Relaxed structures: Fm-3m Al(110) on Fm-3m Rb2O(110)

3 cells of Al(110) on 1 of Rb2O(110), with [1-1-2] along [1-10]; the film is strained by −2.7% and −2.7% in the plane and +2.9% along its normal. The learned potential PET-MAD placed the film on the substrate, for up to three pairs of terminations. DFT then relaxed up to 6 Å on each side of the interface, with the rest of the substrate held and the rest of the film rigid, and the same atoms of each slab alone.

The interface (Al27O8Rb16), relaxed in r2SCAN+rVV10:
51
Lattice="4.7417 0 0 0 6.7058 0 0 0 44.8" pbc="T T F"
Rb 0.004 1.752 6.8
Rb 4.738 4.96 6.8
O 2.362 3.351 7.164
O 4.736 0 9.112
Rb 2.371 1.66 9.3
Rb 2.368 5.045 9.296
Rb 0 1.676 11.674
O 2.371 3.353 11.674
Rb 0 5.029 11.674
O 0 0 14.045
Rb 2.371 1.676 14.045
Rb 2.371 5.029 14.045
Rb 0 1.676 16.416
O 2.371 3.353 16.416
Rb 0 5.029 16.416
O 0 0 18.787
Rb 2.371 1.676 18.787
Rb 2.371 5.029 18.787
O 2.393 3.462 21.136
Rb 0.001 5.102 21.065
Rb 0.035 1.806 21.337
Rb 2.368 5.237 23.301
O 4.734 0.147 23.613
Rb 2.523 2.054 24.163
Al 0.004 6.532 25.328
Al 0.46 3.982 26.399
Al 2.291 6.106 26.614
Al 1.148 1.627 27.677
Al 2.873 3.751 27.832
Al 4.535 6.045 28.05
Al 3.645 1.601 29.277
Al 0.539 3.777 29.363
Al 2.137 6.064 29.371
Al 1.318 1.578 30.795
Al 2.921 3.81 30.798
Al 4.492 6.049 30.842
Al 3.704 1.58 32.271
Al 0.543 3.815 32.271
Al 2.124 6.05 32.271
Al 1.333 1.58 33.736
Al 2.913 3.815 33.736
Al 4.494 6.05 33.736
Al 3.705 1.578 35.156
Al 0.544 3.813 35.156
Al 2.124 6.048 35.156
Al 1.332 1.574 36.633
Al 2.913 3.809 36.633
Al 4.493 6.045 36.633
Al 3.701 1.574 38.027
Al 0.54 3.809 38.027
Al 2.121 6.045 38.027

The strained slab of Fm-3m Al(110) alone (Al27), relaxed in r2SCAN+rVV10:
27
Lattice="4.7417 0 0 0 6.7058 0 0 0 25.6" pbc="T T F"
Al 3.722 1.659 7.046
Al 0.561 3.895 7.046
Al 2.141 6.13 7.046
Al 1.351 1.66 8.442
Al 2.932 3.895 8.442
Al 4.513 6.13 8.442
Al 3.724 1.664 9.918
Al 0.563 3.899 9.918
Al 2.144 6.134 9.918
Al 1.353 1.665 11.341
Al 2.934 3.9 11.341
Al 4.514 6.135 11.341
Al 3.724 1.665 12.798
Al 0.563 3.9 12.798
Al 2.144 6.136 12.798
Al 1.353 1.665 14.263
Al 2.933 3.9 14.263
Al 4.514 6.136 14.263
Al 3.725 1.663 15.684
Al 0.564 3.898 15.684
Al 2.144 6.133 15.684
Al 1.352 1.659 17.16
Al 2.933 3.894 17.16
Al 4.513 6.13 17.16
Al 3.721 1.659 18.554
Al 0.56 3.894 18.554
Al 2.141 6.13 18.554
